Relaxed structures from a DFT study of Ga on Hf's site near the interface of amorphous HfO2 on amorphous InGaZn4O7

They can include metastable forms and reference structures, such as a clean host or a free molecule. Learned potentials proposed many of the starting structures, and made any amorphous part.

A periodic cell (Ga23Hf79In22O314Zn88, charge -1), relaxed in HSE06:
526
Lattice="11 11 0 -11 11 0 0 0 26.5684" pbc="T T T"
O -6.609 8.619 0.123
O 4.385 8.622 0.143
O -0.046 7.114 0.551
O 2.948 17.487 0.642
O -0.046 18.114 0.551
O 2.941 6.497 0.657
In 1.464 2.512 0.844
In 1.469 13.517 0.827
O -4.213 8.967 0.89
O 6.774 8.971 0.91
O -1.278 9.499 0.868
O -1.286 20.497 0.883
Zn 0.177 10.783 1.034
Zn 0.164 21.784 1.047
Zn -3.66 7.095 1.091
Zn -3.662 18.101 1.102
O -4.835 5.54 1.317
O -4.838 16.548 1.327
Zn -8.151 8.378 1.396
Zn 2.848 8.381 1.428
Zn -5.085 12.778 1.395
Zn 5.899 12.789 1.408
O 1.303 4.474 1.464
O -9.153 9.96 1.544
O -5.851 10.972 1.513
O 5.149 10.979 1.516
O 1.301 15.478 1.454
O 1.845 9.961 1.581
In -3.006 10.509 1.554
In 7.986 10.509 1.563
Zn 4.411 17.028 1.944
O -0.134 1.583 2.023
Zn 4.413 6.042 1.958
O -0.126 12.588 2.008
Zn -0.827 7.925 2.172
Zn -7.684 11.067 2.173
Zn 3.316 11.076 2.18
Zn -0.823 18.923 2.178
O -3.17 12.419 2.305
O 7.819 12.426 2.295
Zn -5.456 9.161 2.457
Zn 5.537 9.162 2.485
O -8.379 12.873 2.474
O 2.625 12.886 2.464
O -5.58 14.2 2.596
O 5.406 14.217 2.596
O -2.108 4.113 2.693
Zn -4.087 4.368 2.702
O -2.102 15.118 2.682
Zn -4.083 15.363 2.696
Ga -1.697 2.353 2.767
O -2.565 7.233 2.773
O -6.754 7.823 2.842
Ga -1.688 13.358 2.754
O -2.563 18.238 2.78
O 4.241 7.822 2.871
Zn 1.484 5.176 3.207
Zn 1.481 16.173 3.203
O 3.465 5.431 3.615
O -3.953 9.948 3.559
O 7.05 9.955 3.573
O 3.461 16.443 3.616
Zn 0.99 1.852 3.72
O 0.118 6.497 3.667
Zn 0.994 12.854 3.71
In -7.256 14.214 3.72
In 3.74 14.22 3.732
O 0.121 17.498 3.666
O -0.74 9.162 3.915
O -0.73 20.161 3.925
O -7.022 10.582 4.029
O 3.984 10.593 4.032
In -1.955 5.697 4.119
In -1.953 16.696 4.117
O 1.737 3.535 4.437
Zn -2.793 8.649 4.388
Zn 8.216 8.653 4.398
Zn -5.218 11.22 4.383
Zn 5.785 11.228 4.399
O 1.736 14.537 4.438
O -1.037 1.874 4.504
O -1.026 12.883 4.492
Ga 3.673 18.099 4.536
O -3.911 4.882 4.626
Ga 3.65 7.075 4.571
O 2.195 8.345 4.601
O -3.906 15.879 4.618
O 2.203 19.338 4.614
Zn -0.86 10.942 4.699
Zn 10.145 10.934 4.725
Ga 0.405 7.946 4.772
Ga 0.41 18.939 4.781
O -5.989 13.076 5.039
O 5.015 13.085 5.047
O -9.727 11.303 5.105
O 1.271 11.303 5.098
Ga -8.267 10.032 5.186
Ga 2.732 10.033 5.178
Zn -4.64 14.367 5.48
Zn 6.363 14.373 5.498
O -2.722 7.192 5.659
O -5.947 7.398 5.698
O 5.054 7.392 5.707
O -2.717 18.19 5.662
Zn 1.042 4.681 5.914
O -0.962 4.956 5.858
Zn 1.035 15.669 5.929
O -0.964 15.951 5.856
Zn -1.435 3.059 6.096
Zn -4.476 6.148 6.089
O -2.093 10.45 6.103
O 8.913 10.431 6.126
Zn -1.436 14.055 6.089
Zn -4.468 17.147 6.078
O 2.354 6.08 6.304
O -4.986 10.856 6.379
O 6.013 10.862 6.392
O 2.323 17.055 6.359
O 0.074 7.942 6.572
O 0.069 18.935 6.579
Ga 1.187 1.345 6.658
Ga 1.186 12.338 6.658
O -3.234 13.43 6.731
O 7.768 13.429 6.744
Zn -5.654 8.993 6.765
Zn 5.363 8.989 6.766
Zn -6.332 12.307 6.767
Zn 4.674 12.325 6.782
O 0.458 2.986 6.926
O -7.693 9.523 6.897
O 3.3 9.496 6.885
Ga -3.317 11.524 6.934
Ga 7.691 11.517 6.943
O 0.451 13.976 6.94
O -5.641 15.516 6.881
O 5.357 15.516 6.9
In -1.542 6.568 7.311
Zn -0.828 9.579 7.335
In -1.535 17.564 7.314
O -8.147 12.136 7.411
O 2.855 12.119 7.398
Zn -0.815 20.567 7.377
Zn 3.71 5.307 7.479
Zn 3.698 16.288 7.502
Zn 2.001 7.658 7.552
Zn 1.959 18.617 7.595
O 0.134 0.286 7.733
O 0.138 11.278 7.738
O -3.378 5.544 7.987
O -3.365 16.534 7.974
O -4.677 8.35 8.371
O 6.358 8.353 8.364
In -4.429 14.672 8.415
In 6.578 14.672 8.434
Ga -8.338 10.458 8.482
Ga 2.684 10.451 8.473
O -5.757 13.024 8.502
O 5.239 13.031 8.528
Zn 0.653 3.894 8.717
O -0.336 5.566 8.724
O -1.634 8.397 8.711
O -3.286 11.269 8.74
Zn 0.662 14.884 8.736
O -0.326 16.56 8.726
O 7.712 11.266 8.75
O -1.596 19.389 8.762
O 2.618 4.149 8.892
O 3.524 6.901 8.856
O 1.492 9.07 8.86
O 2.624 15.138 8.92
O 3.497 17.892 8.889
O 1.47 20.076 8.857
Zn -7.675 13.357 9.212
Zn 3.331 13.351 9.25
Ga 0.257 0.931 9.461
Zn -6.379 8.36 9.499
Zn 4.661 8.358 9.491
Ga 0.294 11.91 9.47
In -4.268 6.465 9.618
O -6.809 10.258 9.61
O 4.232 10.255 9.572
Zn -5.264 11.542 9.621
Zn 5.788 11.516 9.587
In -4.249 17.467 9.598
O -0.284 2.605 9.831
In -3.322 9.345 9.789
In 7.722 9.347 9.816
O -8.943 11.781 9.836
O 2.095 11.763 9.835
O -0.202 13.584 9.887
O -5.632 15.901 10.01
O 5.358 15.897 10.031
In -0.114 8.91 10.222
In -0.061 19.948 10.311
In 3.329 5.508 10.435
O -0.836 10.849 10.388
O 10.122 10.884 10.392
Zn -2.745 12.367 10.383
Zn 8.271 12.373 10.442
O -3.628 14.139 10.372
O 7.376 14.138 10.404
Ga -0.729 5.91 10.457
In 3.317 16.496 10.467
Ga -0.726 16.928 10.453
O -2.574 6.119 10.87
O -4.942 7.986 10.875
O 6.112 7.985 10.87
O -2.565 17.138 10.869
O 0.505 7.14 11.035
O -4.083 10.976 11.074
O 6.939 10.999 11.097
O -6.931 13.109 11.054
O 4.05 13.118 11.103
O 0.532 18.117 11.068
Zn -5.413 14.355 11.366
Zn 5.582 14.352 11.374
O -2.089 8.864 11.457
In 3.404 11.011 11.534
O -2.047 19.878 11.496
In -7.67 11.016 11.55
Zn -2.57 15.289 11.607
Zn -2.586 4.285 11.663
O -0.58 4.578 11.73
O -0.57 15.566 11.713
Zn -0.225 2.658 11.794
O -9.408 9.847 11.923
Zn -0.195 13.635 11.854
O 3.734 6.942 12.022
O 1.681 9.862 11.954
O 2.296 4.647 12.054
Zn 2.081 7.991 12.057
O 2.303 15.598 12.089
O 3.717 17.926 12.073
Zn 2.093 19.015 12.129
Zn -1.597 10.626 12.214
Zn 9.417 10.642 12.248
O -1.914 12.624 12.19
O 9.093 12.631 12.294
Zn -8.263 13.725 12.4
Zn -2.7 7.385 12.536
O 4.763 9.768 12.503
Zn 2.742 13.649 12.517
Zn -2.749 18.417 12.546
Ga -5.832 7.968 12.601
Ga 5.162 7.992 12.577
O -6.28 9.763 12.572
Zn -4.607 10.76 12.934
O 1.024 1.894 13.017
Zn 6.366 10.805 12.959
Zn 0.61 16.562 12.978
Zn 0.513 5.539 13.089
O -5.864 15.073 13.132
O 0.968 12.843 13.226
O 5.181 15.053 13.152
O -4.45 7.049 13.445
O 6.495 7.052 13.464
O 3.732 11.925 13.512
O -7.338 11.957 13.483
O -2.841 15.11 13.52
O -2.809 4.126 13.584
Zn 3.492 5.194 13.567
Zn 1.064 10.817 13.623
O -4.559 12.66 13.583
Zn 3.529 16.133 13.598
O 1.423 7.233 13.684
Zn -9.956 10.946 13.726
Ga -2.827 13.269 13.71
O 1.393 18.23 13.737
O -1.422 6.663 13.843
O -0.761 9.969 13.807
O 6.549 12.644 13.769
Ga 8.278 13.298 13.863
O -1.492 17.74 13.873
O -0.788 21.033 13.886
Zn -4.525 16.087 14.028
Zn -4.499 5.09 14.054
Zn -0.249 8.141 14.327
O -3.78 9.617 14.306
O 7.182 9.609 14.285
Zn -0.265 19.174 14.319
O 2.984 3.269 14.392
O 3.024 14.23 14.427
Zn -6.897 10.316 14.639
Hf -6.194 13.271 14.636
O 0.029 15.51 14.616
O -0.038 4.334 14.673
O -6.455 8.286 14.725
O 4.456 8.358 14.708
Hf 4.844 13.285 14.706
Zn 3.984 10.352 14.764
O -8.818 9.82 14.917
Hf 1.182 2.78 15.031
O -1.947 12.349 14.968
O 2.018 9.964 15.116
Hf 1.108 13.967 15.095
O 9.285 12.539 15.187
Hf -1.682 5.331 15.398
O 3.129 5.855 15.382
Hf 2.514 7.781 15.398
Hf -2.153 10.287 15.397
Hf 8.735 10.344 15.391
Hf -1.726 16.356 15.354
O 3.155 16.862 15.368
Hf 2.568 18.797 15.383
Hf -4.444 7.892 15.529
Hf 6.486 7.867 15.545
O -3.728 16.909 15.647
O -3.693 5.947 15.651
O -10.036 11.961 15.667
O -6.088 11.739 15.982
O -5.813 14.818 15.966
O 5.235 14.856 15.989
O 0.604 7.591 16.075
O -2.459 8.332 16.133
O 4.805 11.769 16.06
O 0.646 18.942 16.137
O -2.549 19.368 16.137
O -2.69 14.766 16.175
O -2.739 3.808 16.253
O 0.014 13.018 16.365
O -0.487 9.931 16.485
O 7.562 11.472 16.59
O -0.732 21.006 16.607
O 1.927 3.407 16.836
O -3.234 11.328 16.765
O 2.024 14.527 16.832
Hf -9.686 10.333 16.894
O -5.661 6.55 17.009
O 5.302 6.587 16.962
O -5.076 9.102 17.028
O 5.857 9.124 17.011
Ga 1.388 10.163 17.038
Hf 3.486 4.748 17.063
Hf -1.999 13.052 17.054
Hf 3.54 15.823 17.087
O -1.183 17.062 17.139
O -1.23 6.021 17.223
O 2.849 8.72 17.199
O -8.098 8.802 17.171
Hf 8.777 13.095 17.219
Hf -4.339 4.726 17.404
Hf -4.319 15.583 17.382
Hf -0.79 8.036 17.468
Hf -0.885 19.061 17.468
Hf -5.057 11.088 17.695
Hf 5.857 11.092 17.695
O 1.925 11.711 17.791
O -0.718 3.519 18.083
O -9.027 11.739 18.102
Hf 4.456 7.935 18.182
Hf -6.518 7.973 18.172
O -0.754 14.566 18.236
O -0.839 1.032 18.302
Hf 0.912 13.299 18.334
O -3.645 13.761 18.258
O 7.273 13.856 18.321
O 3.011 6.211 18.369
O -0.939 11.985 18.449
O 3.007 17.285 18.366
Hf 0.94 2.346 18.536
O -6.083 15.216 18.455
O 4.934 15.263 18.493
O 0.47 9.305 18.599
O 0.355 20.404 18.635
O -3.345 16.758 18.719
O -3.335 5.837 18.808
O -2.178 8.635 18.946
O -6.297 9.927 18.918
O -2.227 19.668 18.936
O 4.713 9.894 18.963
O 7.475 11.267 19.049
Hf -1.426 5.131 19.218
O -3.652 11.152 19.208
O -5.893 12.52 19.217
O 5.097 12.496 19.217
Hf -1.466 16.124 19.23
O 2.296 3.788 19.315
O 0.285 6.801 19.337
O 2.295 14.786 19.292
O 0.303 17.868 19.35
Hf -1.737 10.611 19.626
Hf 9.357 10.621 19.575
O 5.634 7.442 19.834
O -5.38 7.457 19.823
Hf 1.844 5.669 20.115
Hf -6.816 14.231 20.081
Hf 4.162 14.238 20.069
Hf 1.833 16.654 20.103
Hf -3.34 7.669 20.28
Hf 7.653 7.727 20.32
Hf -3.811 12.994 20.298
Hf 7.196 12.988 20.322
O -2.358 3.628 20.386
Hf 1.076 8.785 20.387
O -2.4 14.657 20.448
Hf 1.058 19.754 20.378
O 0.609 1.983 20.522
O 2.381 10.343 20.529
Hf -6.644 10.977 20.544
O 0.624 12.977 20.453
O -8.608 10.301 20.572
Hf 4.353 10.97 20.564
O 2.737 7.578 20.656
O 2.718 18.564 20.687
O -0.069 4.662 20.769
O -0.083 15.703 20.776
O -2.073 12.131 20.914
O 8.972 12.12 20.856
O -2.021 6.396 20.956
O -0.157 10.319 21.042
O -2.053 17.424 20.957
O -5.114 14.421 21.111
O 5.883 14.405 21.112
O -0.138 21.325 21.055
O 3.6 5.031 21.204
O -7.682 12.663 21.161
O 3.34 12.669 21.173
O 3.585 16.017 21.2
O -2.679 9.498 21.335
O 8.336 9.516 21.299
O 6.148 11.519 21.446
O -4.899 11.554 21.493
Hf -0.961 13.73 21.513
Hf -1 2.734 21.576
Hf -6.319 7.36 21.662
Hf 4.686 7.362 21.67
Hf -9.425 11.705 21.827
Hf 1.563 11.749 21.785
O -6.287 9.427 21.859
O 4.697 9.438 21.892
O -0.057 7.964 22.074
O -0.055 18.969 22.074
O -4.304 7.96 22.156
O 6.693 7.992 22.176
O 1.403 5.929 22.325
O 1.4 16.919 22.333
Hf -0.782 5.885 22.479
Hf -0.794 16.875 22.473
O -5.262 5.87 22.66
O 5.75 5.89 22.668
Hf -4.425 10.033 22.703
Hf 6.568 10.043 22.733
O -3.208 13.503 22.734
O 7.849 13.522 22.677
Hf -1.136 9.843 22.842
O -0.156 1.152 22.949
O -0.156 12.157 22.925
O 1.731 14.25 22.939
Hf -1.124 20.849 22.852
O 1.752 3.272 22.981
O -9.394 9.719 23.003
O 1.628 9.709 22.966
Hf -4.459 15.056 22.978
Hf 6.531 15.054 22.965
Hf 2.975 4.695 23.149
Hf 2.952 15.671 23.138
O -0.697 3.926 23.214
O -0.713 14.909 23.188
O -2.728 5.469 23.445
O 3.562 7.26 23.363
Hf 1.534 7.708 23.449
O 3.572 18.288 23.366
Hf 1.54 18.701 23.447
O -2.725 16.479 23.453
O -2.732 10.848 23.594
O 8.273 10.868 23.571
O -6.376 14.483 23.643
O 4.616 14.472 23.631
O 2.368 11.993 23.749
O -2.159 8.236 23.787
O -8.638 11.99 23.77
O -2.168 19.256 23.79
Hf -3.896 7.066 24.084
Hf -3.9 18.069 24.098
O 5.721 11.583 24.237
O -5.288 11.584 24.267
Hf 0.541 2.476 24.481
O -0.025 6.712 24.491
O -4.955 8.881 24.496
O 6.037 8.883 24.514
Hf 0.523 13.471 24.463
O -0.03 17.717 24.487
Hf -3.247 12.506 24.638
Hf 7.759 12.502 24.648
O -0.213 9.653 24.724
O -0.232 20.67 24.745
Hf 4.046 12.876 24.843
Zn -1.871 4.13 24.897
O 2.474 5.67 24.879
Hf 1.831 10.439 24.943
Hf -6.949 12.88 24.853
Zn -1.871 15.123 24.893
O 2.471 16.674 24.858
Hf -9.173 10.433 24.98
O -3.825 14.582 24.997
O 7.167 14.561 24.968
O -1.462 2.093 25.111
O -1.459 13.086 25.11
O -5.404 6.119 25.263
O 5.591 6.13 25.272
O 2.16 8.43 25.259
O 2.144 19.416 25.269
Hf -7.088 7.169 25.456
Hf 3.903 7.173 25.47
O 2.383 2.895 25.595
Hf -1.149 8.085 25.637
O 2.383 13.903 25.569
Hf -1.149 19.088 25.64
O -0.02 4.101 25.748
O 3.648 11.017 25.743
O -0.016 15.107 25.727
O -7.355 11.019 25.757
O -2.804 6.984 25.906
O -2.811 17.999 25.914
O 0.815 0.873 26.05
Hf -5.447 10.189 26.047
O 0.826 11.869 26.035
Hf 5.546 10.185 26.063
O -3.746 11.412 26.337
O 7.266 11.396 26.32
Zn -5.106 15.403 26.265
Zn 5.893 15.395 26.252
Hf 1.088 5.638 26.395
O -5.922 13.612 26.382
O 5.082 13.602 26.375
Hf 1.088 16.643 26.383
